Relaxed structures from a DFT study of the I2 stacking fault on (0001) in AlN (P63mc)

They can include metastable forms and reference structures, such as a clean host or a free molecule. Learned potentials proposed many of the starting structures, and made any amorphous part.

The alloy (72 Al and 72 N atoms), relaxed in r2SCAN:
144
Lattice="9.3213 -5.3816 0 0 10.7633 0 -1.5535 -0.8969 15.004" pbc="T T T"
Al 4.66 -2.691 0.289
Al 7.767 -2.691 0.289
Al 0 0 0.289
Al 3.107 0 0.289
Al 6.214 0 0.289
Al 1.553 2.691 0.289
Al 4.66 2.691 0.289
Al 7.767 2.691 0.289
Al 0 5.381 0.289
Al 3.107 5.381 0.289
Al 6.214 5.381 0.289
Al 1.553 8.072 0.289
N 4.661 -2.691 2.194
N 7.768 -2.691 2.194
N 0 0 2.194
N 3.107 0 2.194
N 6.215 0 2.194
N 1.554 2.691 2.194
N 4.661 2.691 2.194
N 7.768 2.691 2.194
N 0 5.382 2.194
N 3.107 5.382 2.194
N 6.215 5.382 2.194
N 1.554 8.073 2.194
Al 7.768 -4.485 2.804
Al 3.107 -1.794 2.804
Al 6.214 -1.794 2.804
Al 1.554 0.897 2.804
Al 4.661 0.897 2.804
Al 7.768 0.897 2.804
Al 0 3.588 2.804
Al 3.107 3.588 2.804
Al 6.214 3.588 2.804
Al 1.554 6.279 2.804
Al 4.661 6.279 2.804
Al 0 8.97 2.804
N 7.767 -4.485 4.698
N 3.107 -1.794 4.698
N 6.214 -1.794 4.698
N 1.553 0.897 4.698
N 4.66 0.897 4.698
N 7.767 0.897 4.698
N 0 3.588 4.698
N 3.107 3.588 4.698
N 6.214 3.588 4.698
N 1.553 6.278 4.698
N 4.66 6.278 4.698
N 0 8.969 4.698
Al 4.66 -2.691 5.296
Al 7.768 -2.691 5.296
Al 0 0 5.296
Al 3.107 0 5.296
Al 6.214 0 5.296
Al 1.553 2.691 5.296
Al 4.66 2.691 5.296
Al 7.768 2.691 5.296
Al 0 5.382 5.296
Al 3.107 5.382 5.296
Al 6.214 5.382 5.296
Al 1.553 8.072 5.296
N 4.661 -2.691 7.19
N 7.768 -2.691 7.19
N 0 0 7.19
N 3.107 0 7.19
N 6.214 0 7.19
N 1.554 2.691 7.19
N 4.661 2.691 7.19
N 7.768 2.691 7.19
N 0 5.382 7.19
N 3.107 5.382 7.19
N 6.214 5.382 7.19
N 1.554 8.072 7.19
Al 7.768 -4.485 7.789
Al 3.107 -1.794 7.789
Al 6.214 -1.794 7.789
Al 1.554 0.897 7.789
Al 4.661 0.897 7.789
Al 7.768 0.897 7.789
Al 0 3.588 7.789
Al 3.107 3.588 7.789
Al 6.214 3.588 7.789
Al 1.554 6.279 7.789
Al 4.661 6.279 7.789
Al 0 8.969 7.789
N 7.768 -4.485 9.683
N 3.107 -1.794 9.683
N 6.214 -1.794 9.683
N 1.554 0.897 9.683
N 4.661 0.897 9.683
N 7.768 0.897 9.683
N 0 3.588 9.683
N 3.107 3.588 9.683
N 6.214 3.588 9.683
N 1.554 6.279 9.683
N 4.661 6.279 9.683
N 0 8.969 9.683
Al 4.661 -2.691 10.282
Al 7.768 -2.691 10.282
Al 0 0 10.282
Al 3.107 0 10.282
Al 6.214 0 10.282
Al 1.554 2.691 10.282
Al 4.661 2.691 10.282
Al 7.768 2.691 10.282
Al 0 5.382 10.282
Al 3.107 5.382 10.282
Al 6.214 5.382 10.282
Al 1.554 8.072 10.282
N 4.661 -2.691 12.176
N 7.768 -2.691 12.176
N 0 0 12.176
N 3.107 0 12.176
N 6.214 0 12.176
N 1.554 2.691 12.176
N 4.661 2.691 12.176
N 7.768 2.691 12.176
N 0 5.382 12.176
N 3.107 5.382 12.176
N 6.214 5.382 12.176
N 1.554 8.073 12.176
Al 7.768 -4.485 12.776
Al 3.107 -1.794 12.776
Al 6.214 -1.794 12.776
Al 1.554 0.897 12.776
Al 4.661 0.897 12.776
Al 7.768 0.897 12.776
Al 0 3.588 12.776
Al 3.107 3.588 12.776
Al 6.214 3.588 12.776
Al 1.554 6.279 12.776
Al 4.661 6.279 12.776
Al 0 8.969 12.776
N 7.767 -4.485 14.682
N 3.107 -1.794 14.682
N 6.214 -1.794 14.682
N 1.553 0.897 14.682
N 4.66 0.897 14.682
N 7.767 0.897 14.682
N 0 3.588 14.682
N 3.107 3.588 14.682
N 6.214 3.588 14.682
N 1.553 6.278 14.682
N 4.66 6.278 14.682
N 0 8.969 14.682
